Relaxed structures from a DFT study of interstitial H near the interface of amorphous Al2O3 on amorphous InGaZnO4

They can include metastable forms and reference structures, such as a clean host or a free molecule. Learned potentials proposed many of the starting structures, and made any amorphous part.

A periodic cell (Al52Ga20HIn20O158Zn20, charge +1), relaxed in r2SCAN:
271
Lattice="11 0 0 0 11 0 0 0 25.6374" pbc="T T T"
O 7.564 9.478 0.224
O 0.258 9.909 0.244
Ga 8.28 3.749 0.318
In 2.558 3.946 0.506
O 5.682 7.185 0.646
Zn 6.927 0.247 0.68
Zn 3.526 0.535 0.676
Ga 5.68 5.302 1.074
O 8.954 5.329 1.086
In 3.559 7.512 1.089
O 1.374 7.715 1.135
In 9.397 9.08 1.06
O 5.841 3.226 1.174
In 10.936 6.135 1.162
O 3.827 5.384 1.322
O 3.074 2.193 1.647
O 9.069 2.662 1.613
Zn 10.975 2.888 1.647
O 3.326 9.817 1.61
O 0.392 0.963 1.745
Zn 1.449 9.636 1.844
O 0.92 4.472 2.18
O 5.82 0.281 2.357
O 9.641 7.535 2.539
O 8.787 10.589 2.476
Ga 5.789 2.113 2.569
O 6.39 5.564 2.857
Zn 8.441 5.809 2.946
Ga 10.361 0.295 3.097
O 4.292 7.705 3.094
Ga 2.846 2.019 3.446
Zn 8.85 2.876 3.515
O 0.397 9.724 3.506
In 4.262 9.884 3.502
O 1.054 6.716 3.72
O 7.149 2.094 3.826
O 4.597 2.687 3.89
Zn 4.989 4.696 3.964
Ga 1.333 4.875 3.975
Ga 10.73 7.974 3.978
In 7.375 10.917 4.136
O 2.909 0.37 4.209
O 9.361 4.555 4.248
O 1.627 3.011 4.348
Zn 2.874 7.121 4.284
In 6.033 7.328 4.286
O 10.096 1.462 4.495
O 6.016 9.395 4.48
O 3.209 5.19 4.564
O 7.93 6.905 4.995
O 2.953 8.833 5.146
Zn 1.585 10.177 5.054
Ga 5.765 2.433 5.483
O 6.192 4.251 5.517
O 8.759 10.059 5.492
Zn 0.145 2.932 5.648
O 10.658 8.128 5.78
O 0.861 4.905 5.919
O 6.651 0.917 5.965
In 8.292 5.003 5.952
O 5.065 6.83 6.123
In 2.821 4.062 6.379
In 9.768 0.536 6.498
O 4.191 2.354 6.573
In 8.663 8.236 6.585
Zn 0.298 6.542 6.742
O 0.813 10.744 6.746
In 3.887 8.294 6.942
Zn 2.81 0.931 7.039
O 9.762 2.627 7.034
O 1.544 2.511 7.15
Zn 5.67 5.393 7.346
O 4.189 10.398 7.3
O 9.401 6.318 7.386
O 1.744 7.686 7.636
In 6.394 10.827 7.68
O 7.447 4.427 7.784
O 7.062 8.817 7.823
Ga 0.815 9.298 7.922
O 4.024 4.524 8.04
O 8.474 0.417 8.19
In 8.12 2.563 8.5
Ga 4.445 2.721 8.531
O 6.107 1.885 8.64
In 0.29 3.088 8.737
O 10.144 9.072 8.705
Zn 8.512 5.559 9.011
O 3.361 1.188 9.074
O 4.21 8.325 9.052
O 5.984 6.119 9.248
Ga 3.894 10.228 9.203
O 1.981 9.8 9.339
O 10.954 1.213 9.612
O 9.493 3.872 9.604
Zn 2.276 7.615 9.596
In 6.327 8.153 9.673
O 5.699 10.398 9.842
Zn 1.68 0.586 10.031
O 1.704 3.934 10.001
In 9.4 10.964 10.067
Ga 10.002 7.921 10.206
Ga 4.737 5.29 10.293
O 8.347 7.048 10.29
O 4.579 3.427 10.374
O 0.527 6.969 10.445
Zn 6.145 1.309 10.537
O 8.094 1.578 10.591
O 3.236 6.383 10.751
Ga 2.913 3.051 11.153
O 9.707 9.377 11.375
O 2.297 1.405 11.649
In 9.335 2.932 11.578
In 1.247 5.354 11.623
O 3.39 9.323 11.792
O 5.912 8.456 11.949
O 5.473 5.903 12.008
Zn 7.567 6.217 12.006
Ga 4.238 7.483 11.966
O 5.285 1.19 12.217
O 0.074 3.646 12.297
Zn 5.021 10.302 12.27
O 8.158 4.442 12.43
O 10.186 1.044 12.58
O 2.838 4.209 12.567
Ga 1.018 1.287 12.915
Ga 9.771 8.975 13.185
O 8.309 7.742 13.29
Ga 2.295 9.108 13.287
Zn 4.398 4.856 13.394
O 3.249 7.346 13.49
O 0.528 8.317 13.461
O 0.545 5.641 13.643
Ga 5.932 1.978 13.691
Ga 6.668 8.412 13.765
O 1.553 10.769 13.851
O 5.905 3.78 13.968
O 7.771 2.06 14.111
Al 0.089 4.007 14.094
Al 7.769 3.986 14.094
O 6.163 10.147 14.057
O 0.812 2.362 14.377
In 9.683 1.137 14.643
Al 0.631 7.006 14.666
O 9.479 10.008 14.701
O 9.455 3.777 14.851
O 7.462 5.546 15.03
O 3.142 9.243 15.082
O 5.722 7.582 15.228
O 5.16 1.415 15.329
O 4.119 5.673 15.312
Al 3.641 7.499 15.308
H 7.582 1.273 15.587
Al 1.96 10.444 15.591
Al 5.927 10.86 15.63
O 1.976 6.776 15.736
O 10.207 7.255 15.66
O 3.039 3.384 15.797
Al 5.815 5.675 15.806
O 0.675 4.249 16.013
Al 8.632 6.497 16.031
Al 1.406 2.506 16.101
Al 2.45 5.046 16.062
O 7.557 0.48 16.199
Al 9.845 8.981 16.182
O 2.241 0.98 16.313
O 0.518 9.662 16.344
Al 4.552 2.747 16.409
O 8.158 8.254 16.36
O 10.514 1.859 16.528
Al 9.787 3.568 16.681
O 5.727 4.073 16.741
O 5.494 9.705 16.832
Al 6.492 8.182 16.945
O 8.915 5.143 17.181
O 8.042 2.815 17.272
O 3.94 7.631 17.3
O 6.632 6.353 17.366
Al 7.247 4.352 17.617
O 2.749 10.163 17.733
O 2.501 5.186 17.84
Al 7.816 1.191 17.863
O 4.283 1.927 17.935
Al 4.17 9.259 17.9
O 1.529 2.573 18.053
Al 1.018 9.584 18.055
Al 2.627 1.036 18.155
Al 2.709 6.847 18.339
O 10.143 9.086 18.436
O 10.304 3.506 18.492
O 1.356 7.944 18.549
Al 10.859 1.772 18.622
O 6.437 0.499 18.681
O 9.281 0.777 18.725
Al 1.147 4.289 18.659
O 6.716 8.473 18.722
O 0.842 0.192 18.813
O 0.108 5.736 18.871
Al 9.442 5.042 19.211
Al 7.187 6.767 19.168
Al 10.685 7.425 19.247
O 7.453 4.743 19.332
O 8.931 6.835 19.317
Al 5.078 1.499 19.502
Al 9.454 10.261 19.627
O 4.532 9.317 19.667
Al 6.351 9.935 19.827
O 3.309 0.882 19.903
O 3.429 6.721 19.955
O 0.416 1.905 20.428
O 1.854 4.226 20.353
O 5.923 6.37 20.357
O 5.98 2.785 20.455
O 7.978 10.149 20.508
Al 0.952 0.188 20.704
Al 6.131 4.607 20.802
Al 4.821 7.739 20.77
O 2.045 9.748 20.841
O 5.535 0.336 20.904
O 9.753 4.707 20.936
O 0.093 7.474 20.977
O 10.432 10.332 21.05
Al 3.731 10.457 20.971
Al 2.925 5.457 21.074
Al 1.261 2.978 21.483
O 6.191 8.758 21.466
O 4.355 4.551 21.637
Al 6.582 1.645 21.835
Al 0.032 5.783 21.81
Al 1.642 8.167 21.772
O 3.589 8.241 22.018
Al 7.576 9.605 22.149
O 1.796 6.272 22.16
O 8.251 2.331 22.254
O 7.174 4.846 22.303
Al 8.862 4.19 22.395
O 0.971 0.468 22.514
O 2.662 2.449 22.506
O 0.398 3.962 22.637
O 3.836 10.922 22.774
Al 4.116 3.357 22.928
Al 10.587 10.233 22.86
O 6.966 0.091 23.011
O 9.05 9.072 22.99
O 5.587 2.388 23.132
O 9.763 5.941 23.082
Al 2.435 0.846 23.31
O 0.75 8.855 23.271
O 5.009 6.434 23.579
Al 4.128 7.904 23.646
Al 6.563 5.756 23.709
Al 9.262 7.458 23.77
Al 5.326 10.827 23.751
Al 8.695 1.724 23.879
O 9.985 0.525 24.182
O 9.295 3.541 24.21
O 7.561 7.166 24.192
Al 0.084 3.928 24.338
O 5.345 9.12 24.252
O 4.04 3.471 24.693
O 2.813 8.046 24.775
O 2.119 0.524 24.969
Al 5.697 2.643 25.026
Al 1.028 8.394 25.015
O 6.676 4.606 25.094
O 5.179 0.808 25.238
O 7.487 1.948 25.183
O 0.984 5.145 25.211
O 10.254 7.659 25.23
Al 6.545 8.223 25.205
O 0.564 2.57 25.351
Al 0.418 0.739 25.512

A periodic cell (Al52Ga20HIn20O158Zn20, net moment 1 μB), relaxed in r2SCAN:
271
Lattice="11 0 0 0 11 0 0 0 25.6374" pbc="T T T"
O 7.584 9.474 0.211
O 0.295 9.912 0.218
Ga 8.296 3.754 0.304
In 2.57 3.951 0.486
O 5.688 7.168 0.604
Zn 6.991 0.252 0.727
Zn 3.566 0.545 0.7
In 9.423 9.092 1.046
Ga 5.692 5.292 1.063
O 8.955 5.343 1.058
In 3.576 7.513 1.086
O 1.397 7.718 1.126
O 5.86 3.235 1.164
In 10.945 6.145 1.172
O 3.839 5.382 1.308
O 3.092 2.216 1.641
O 9.093 2.678 1.598
Zn 10.998 2.9 1.648
O 3.339 9.814 1.595
O 0.402 0.971 1.728
Zn 1.461 9.642 1.843
O 0.933 4.491 2.17
O 5.811 0.303 2.354
O 8.761 10.633 2.41
O 9.64 7.549 2.526
Ga 5.779 2.137 2.573
O 6.39 5.572 2.839
Zn 8.432 5.83 2.924
Ga 10.338 0.314 3.063
O 4.284 7.707 3.089
Ga 2.83 2.05 3.439
Zn 8.846 2.905 3.5
O 0.374 9.743 3.481
In 4.248 9.895 3.5
O 1.045 6.742 3.711
O 7.149 2.123 3.813
O 4.58 2.714 3.886
Zn 4.968 4.729 3.949
Ga 1.327 4.899 3.97
Ga 10.715 7.995 3.979
In 7.346 10.947 4.121
O 2.889 0.388 4.163
O 9.361 4.588 4.224
O 1.6 3.033 4.331
Zn 2.865 7.146 4.301
In 6.025 7.345 4.287
O 10.086 1.491 4.45
O 6.003 9.41 4.47
O 3.193 5.212 4.571
O 7.923 6.931 4.987
Zn 1.571 10.219 5.03
O 2.943 8.872 5.134
O 8.751 10.076 5.43
Ga 5.714 2.473 5.492
O 6.161 4.284 5.503
Zn 0.124 2.975 5.637
O 10.648 8.167 5.782
O 6.564 0.93 5.935
O 0.844 4.94 5.908
In 8.285 5.023 5.934
O 5.033 6.873 6.117
In 9.745 0.571 6.431
In 2.788 4.121 6.417
O 4.143 2.404 6.596
In 8.634 8.275 6.578
Zn 0.272 6.568 6.741
O 0.799 10.792 6.726
In 3.876 8.351 6.947
O 9.726 2.658 6.997
Zn 2.736 0.975 7.075
O 1.499 2.55 7.144
Zn 5.656 5.437 7.325
O 4.121 10.462 7.331
O 9.382 6.346 7.375
O 1.737 7.719 7.61
In 6.318 10.882 7.681
O 7.41 4.455 7.757
O 7.021 8.883 7.816
Ga 0.789 9.322 7.87
O 8.42 0.458 8.103
O 4.014 4.576 8.079
In 8.071 2.584 8.46
Ga 4.401 2.747 8.545
O 6.062 1.911 8.645
O 10.097 9.089 8.633
In 0.24 3.086 8.741
Zn 8.488 5.565 8.986
O 3.273 1.245 9.137
O 4.179 8.392 9.07
O 5.952 6.17 9.218
Ga 3.837 10.293 9.242
O 1.917 9.823 9.34
O 9.425 3.86 9.574
Zn 2.251 7.671 9.569
O 10.848 1.258 9.721
In 6.304 8.201 9.666
O 1.722 3.921 9.931
O 5.625 10.482 9.894
In 9.307 10.906 9.936
Zn 1.563 0.556 10.112
Ga 9.985 7.924 10.135
Ga 4.678 5.308 10.212
O 8.327 7.076 10.237
O 4.559 3.431 10.38
O 0.509 6.981 10.383
Zn 6.082 1.379 10.586
O 8.043 1.511 10.587
O 3.208 6.434 10.727
Ga 2.866 2.982 11.114
O 9.788 9.392 11.315
In 9.303 2.852 11.531
In 1.282 5.384 11.527
O 2.178 1.389 11.714
O 5.449 5.942 11.932
Zn 7.527 6.217 11.912
Ga 4.237 7.553 11.924
O 5.904 8.511 11.94
O 3.39 9.39 11.853
O 0.018 3.731 12.107
O 5.281 1.311 12.333
O 8.155 4.448 12.347
Zn 5.049 10.384 12.334
O 2.805 4.194 12.477
O 10.126 1.204 12.848
Ga 0.979 1.268 13.086
Ga 9.796 8.88 13.086
O 8.304 7.699 13.187
Zn 4.276 4.983 13.274
Ga 2.289 9.102 13.329
O 3.295 7.324 13.474
O 0.551 8.245 13.465
O 0.708 5.582 13.663
Ga 6.695 8.407 13.735
Ga 5.902 2.167 13.791
Al 0.114 3.971 13.84
O 1.507 10.736 13.949
Al 7.941 4.087 14.038
O 6.272 10.167 14.049
O 5.85 4.022 14.057
O 7.723 2.281 14.16
O 1.077 2.594 14.344
O 9.485 9.896 14.575
Al 0.658 6.942 14.692
In 9.338 1.012 14.807
O 9.614 3.907 14.802
O 7.558 5.545 15.014
O 3.107 9.192 15.106
O 5.748 7.504 15.159
O 4.089 5.649 15.284
Al 3.683 7.47 15.301
O 5.33 1.448 15.445
Al 5.818 5.387 15.463
Al 6.189 10.882 15.649
O 10.199 7.177 15.654
Al 1.939 10.387 15.684
O 2.002 6.763 15.782
O 3.089 3.363 15.894
Al 9.817 8.928 16.035
Al 1.448 2.496 16.108
Al 2.521 5.042 16.119
Al 8.607 6.468 16.135
O 7.825 0.261 16.254
O 2.239 0.953 16.345
H 7.427 2.511 16.346
O 10.515 1.9 16.41
O 0.777 4.26 16.383
O 8.163 8.234 16.352
O 0.444 9.63 16.406
Al 4.565 2.696 16.514
Al 10.055 3.678 16.614
O 5.734 4.058 16.736
O 5.532 9.691 16.751
Al 6.458 8.101 16.894
O 7.791 2.678 17.236
O 8.933 5.018 17.161
O 4.05 7.63 17.298
O 6.798 6.302 17.372
Al 7.222 4.434 17.628
O 2.73 10.099 17.715
Al 7.856 0.972 17.859
O 2.662 5.191 17.895
Al 4.225 9.288 17.858
O 4.268 1.873 18.016
O 1.529 2.513 18.12
Al 0.984 9.515 18.121
Al 2.603 0.976 18.207
Al 2.819 6.859 18.353
O 10.209 3.405 18.487
Al 1.23 4.288 18.556
O 1.403 7.866 18.553
O 10.218 9.023 18.627
O 6.426 0.416 18.681
Al 10.877 1.76 18.714
O 6.734 8.451 18.689
O 9.319 0.747 18.773
O 0.861 0.162 18.852
O 0.117 5.65 18.851
Al 9.464 4.938 19.24
Al 7.239 6.785 19.156
O 8.97 6.744 19.313
Al 10.725 7.344 19.268
O 7.497 4.621 19.35
Al 5.079 1.418 19.554
O 4.56 9.283 19.646
Al 9.5 10.232 19.698
Al 6.373 9.884 19.829
O 3.307 0.779 19.958
O 3.492 6.721 19.987
O 1.887 4.223 20.323
O 5.98 6.323 20.32
O 0.439 1.881 20.489
O 5.986 2.723 20.471
O 7.997 10.121 20.519
Al 0.991 0.163 20.749
Al 6.171 4.556 20.78
Al 4.881 7.695 20.771
O 2.016 9.675 20.829
O 5.572 0.273 20.931
O 9.796 4.645 20.968
O 0.115 7.393 20.997
Al 3.729 10.321 21.022
Al 2.968 5.431 21.06
O 10.442 10.364 21.125
Al 1.319 2.988 21.47
O 6.25 8.699 21.453
O 4.396 4.519 21.615
Al 6.607 1.599 21.841
Al 0.085 5.729 21.842
Al 1.647 8.126 21.776
O 3.652 8.328 21.992
O 1.873 6.269 22.166
Al 7.605 9.58 22.162
O 8.266 2.305 22.253
O 7.192 4.823 22.292
Al 8.862 4.155 22.399
O 2.707 2.429 22.487
O 1.036 0.415 22.556
O 0.506 3.984 22.649
O 3.869 10.904 22.801
Al 4.157 3.335 22.913
Al 10.621 10.218 22.905
O 7.006 0.069 23.028
O 9.076 9.051 23.009
O 5.614 2.351 23.137
O 9.802 5.911 23.102
Al 2.489 0.848 23.329
O 0.765 8.811 23.273
O 5.031 6.451 23.481
Al 4.159 7.923 23.626
Al 6.572 5.753 23.683
Al 9.291 7.433 23.776
Al 5.362 10.83 23.773
Al 8.717 1.706 23.88
O 10.014 0.524 24.191
O 9.327 3.524 24.183
O 7.582 7.149 24.178
O 5.383 9.115 24.243
Al 0.106 3.947 24.334
O 4.066 3.471 24.675
O 2.844 8.038 24.757
O 2.164 0.556 24.989
Al 5.722 2.636 25.026
Al 1.058 8.378 25.016
O 6.684 4.598 25.064
O 7.516 1.95 25.183
O 0.997 5.168 25.209
O 10.274 7.655 25.236
Al 6.577 8.216 25.197
O 5.215 0.808 25.255
O 0.592 2.588 25.342
Al 0.456 0.752 25.51

A periodic cell (Al52Ga20HIn20O158Zn20, net moment 1 μB), relaxed in r2SCAN:
271
Lattice="11 0 0 0 11 0 0 0 25.6374" pbc="T T T"
O 7.573 9.482 0.207
O 0.282 9.914 0.217
Ga 8.288 3.758 0.305
In 2.56 3.95 0.491
O 5.685 7.179 0.627
Zn 6.969 0.259 0.702
Zn 3.551 0.544 0.688
In 9.411 9.091 1.043
Ga 5.681 5.297 1.067
O 8.95 5.341 1.072
In 3.564 7.514 1.084
O 1.382 7.719 1.128
O 5.839 3.233 1.162
In 10.938 6.144 1.175
O 3.828 5.386 1.306
O 3.077 2.208 1.642
O 9.079 2.673 1.596
Zn 10.984 2.894 1.64
O 3.33 9.816 1.592
O 0.396 0.968 1.724
Zn 1.452 9.645 1.838
O 0.925 4.478 2.174
O 5.809 0.295 2.346
O 8.766 10.623 2.421
O 9.633 7.55 2.526
Ga 5.775 2.128 2.566
O 6.38 5.562 2.845
Zn 8.428 5.828 2.936
Ga 10.343 0.308 3.066
O 4.272 7.704 3.089
Ga 2.825 2.035 3.439
Zn 8.841 2.893 3.499
O 0.377 9.738 3.487
In 4.244 9.887 3.496
O 1.032 6.727 3.708
O 7.143 2.111 3.81
O 4.577 2.697 3.885
Zn 4.966 4.71 3.956
Ga 1.319 4.885 3.973
Ga 10.712 7.99 3.976
In 7.346 10.932 4.109
O 2.883 0.374 4.169
O 9.357 4.572 4.231
O 1.608 3.021 4.349
Zn 2.851 7.135 4.289
In 6.011 7.332 4.285
O 10.086 1.481 4.457
O 5.998 9.399 4.465
O 3.189 5.204 4.566
O 7.917 6.912 4.972
Zn 1.568 10.201 5.042
O 2.936 8.852 5.139
O 8.745 10.059 5.431
Ga 5.716 2.448 5.488
O 6.157 4.261 5.51
Zn 0.12 2.962 5.648
O 10.645 8.151 5.78
O 6.583 0.913 5.934
O 0.842 4.924 5.911
In 8.269 5.008 5.933
O 5.045 6.851 6.128
In 9.743 0.548 6.433
In 2.792 4.09 6.399
O 4.145 2.368 6.588
In 8.63 8.251 6.563
Zn 0.27 6.554 6.741
O 0.797 10.77 6.742
In 3.865 8.319 6.946
O 9.736 2.628 7.014
Zn 2.745 0.95 7.074
O 1.504 2.531 7.159
Zn 5.646 5.411 7.346
O 4.13 10.431 7.326
O 9.376 6.332 7.37
O 1.728 7.7 7.629
In 6.329 10.848 7.667
O 7.412 4.439 7.766
O 7.029 8.85 7.813
Ga 0.794 9.308 7.898
O 8.429 0.434 8.118
O 4.004 4.54 8.064
In 8.08 2.566 8.46
Ga 4.402 2.728 8.543
O 6.068 1.887 8.631
O 10.11 9.075 8.675
In 0.262 3.071 8.76
Zn 8.495 5.555 8.986
O 3.289 1.216 9.134
O 4.176 8.358 9.065
O 5.953 6.133 9.249
Ga 3.843 10.262 9.234
O 1.925 9.816 9.356
O 9.439 3.852 9.574
Zn 2.26 7.635 9.586
In 6.303 8.171 9.662
O 10.856 1.264 9.789
O 5.64 10.434 9.881
O 1.725 3.909 9.98
In 9.322 10.886 9.952
Zn 1.59 0.559 10.124
Ga 9.997 7.903 10.172
Ga 4.707 5.28 10.286
O 8.339 7.044 10.262
O 4.574 3.406 10.385
O 0.523 6.958 10.42
Zn 6.1 1.334 10.546
O 8.053 1.5 10.601
O 3.227 6.41 10.753
Ga 2.892 2.996 11.156
O 9.764 9.37 11.351
In 9.331 2.85 11.515
In 1.302 5.364 11.584
O 2.191 1.401 11.734
O 3.388 9.354 11.841
Zn 7.535 6.185 11.93
O 5.47 5.919 11.983
Ga 4.24 7.512 11.962
O 5.911 8.478 11.969
O 0.022 3.708 12.163
O 5.277 1.214 12.273
Zn 5.064 10.309 12.3
O 8.146 4.392 12.382
O 2.877 4.215 12.518
O 10.094 1.194 12.892
Ga 0.964 1.307 13.08
Ga 9.799 8.846 13.12
O 8.307 7.66 13.233
Ga 2.291 9.124 13.323
Zn 4.361 4.951 13.404
O 0.572 8.244 13.441
O 3.294 7.326 13.507
Ga 5.771 2.07 13.747
O 0.664 5.574 13.679
Ga 6.705 8.405 13.763
O 5.895 3.857 13.948
Al 0.029 3.981 13.91
O 1.494 10.76 13.938
Al 7.786 4.112 14.064
O 6.288 10.168 14.065
O 7.679 2.18 14.361
O 1.017 2.6 14.368
O 9.499 9.822 14.635
Al 0.681 6.956 14.672
O 9.496 3.91 14.83
In 9.479 0.896 14.882
O 7.455 5.579 15.041
O 3.118 9.229 15.093
O 5.742 7.595 15.232
H 7.515 2.233 15.336
O 4.14 5.68 15.347
Al 3.672 7.506 15.322
O 5.287 1.421 15.435
O 10.242 7.188 15.648
Al 1.962 10.431 15.671
Al 6.198 10.885 15.668
O 2.006 6.771 15.77
O 3.078 3.396 15.87
Al 5.826 5.685 15.853
Al 8.668 6.45 16.046
Al 1.419 2.527 16.127
Al 2.494 5.056 16.124
Al 9.853 8.91 16.147
O 7.845 0.238 16.255
O 2.254 0.996 16.329
O 10.551 1.868 16.449
O 0.707 4.257 16.376
O 8.199 8.183 16.384
O 0.48 9.663 16.391
Al 4.57 2.736 16.486
Al 9.879 3.59 16.662
O 5.751 4.064 16.76
O 5.538 9.729 16.799
Al 6.518 8.192 16.943
O 8.033 2.74 17.154
O 8.903 5.099 17.19
O 3.979 7.663 17.299
O 6.622 6.361 17.387
Al 7.282 4.269 17.627
O 2.737 10.147 17.706
Al 7.891 1.104 17.8
O 2.605 5.213 17.893
Al 4.208 9.304 17.867
O 4.274 1.918 17.99
O 1.53 2.534 18.119
Al 1 9.563 18.104
Al 2.62 1.024 18.191
Al 2.764 6.881 18.356
O 10.254 3.458 18.516
Al 1.143 4.312 18.521
O 10.17 9.06 18.522
O 1.373 7.921 18.563
O 6.469 0.508 18.66
Al 10.882 1.78 18.721
O 6.755 8.483 18.718
O 9.326 0.785 18.763
O 0.086 5.721 18.832
O 0.861 0.18 18.855
Al 7.197 6.765 19.148
Al 9.447 5.006 19.23
O 7.466 4.681 19.332
O 8.931 6.797 19.337
Al 10.687 7.397 19.262
Al 5.101 1.471 19.52
O 4.561 9.319 19.644
Al 9.481 10.265 19.659
Al 6.382 9.939 19.813
O 3.323 0.832 19.931
O 3.465 6.751 19.975
O 1.835 4.259 20.309
O 5.95 6.355 20.343
O 0.429 1.887 20.494
O 5.983 2.768 20.467
O 7.996 10.161 20.52
Al 0.979 0.171 20.744
Al 6.144 4.59 20.788
Al 4.86 7.735 20.769
O 2.043 9.712 20.833
O 5.572 0.315 20.903
O 9.776 4.682 20.953
Al 2.937 5.452 21.04
O 0.107 7.436 20.985
Al 3.743 10.395 20.991
O 10.446 10.335 21.087
Al 1.297 3.016 21.458
O 6.225 8.744 21.46
O 4.364 4.542 21.61
Al 6.598 1.633 21.835
Al 0.067 5.758 21.824
Al 1.653 8.148 21.771
O 3.631 8.301 22.006
O 1.845 6.281 22.159
Al 7.593 9.604 22.153
O 8.26 2.327 22.25
O 7.179 4.842 22.294
Al 8.859 4.183 22.394
O 2.682 2.446 22.481
O 1.012 0.418 22.55
O 0.468 3.993 22.642
O 3.864 10.929 22.78
Al 4.133 3.355 22.91
Al 10.606 10.218 22.884
O 6.987 0.089 23.02
O 9.061 9.066 23.001
O 5.601 2.384 23.127
O 9.784 5.93 23.09
Al 2.469 0.857 23.315
O 0.755 8.821 23.269
O 5.018 6.442 23.534
Al 4.144 7.915 23.635
Al 6.567 5.758 23.695
Al 9.276 7.448 23.77
Al 5.348 10.83 23.764
Al 8.707 1.721 23.875
O 9.998 0.529 24.181
O 9.313 3.54 24.189
O 7.571 7.16 24.185
O 5.362 9.12 24.249
Al 0.096 3.949 24.331
O 4.046 3.475 24.674
O 2.827 8.041 24.762
O 2.151 0.554 24.976
Al 5.707 2.646 25.019
Al 1.042 8.382 25.012
O 6.678 4.603 25.076
O 5.199 0.815 25.242
O 7.502 1.957 25.177
O 0.986 5.165 25.213
O 10.261 7.659 25.232
Al 6.56 8.222 25.201
O 0.578 2.586 25.337
Al 0.442 0.75 25.499
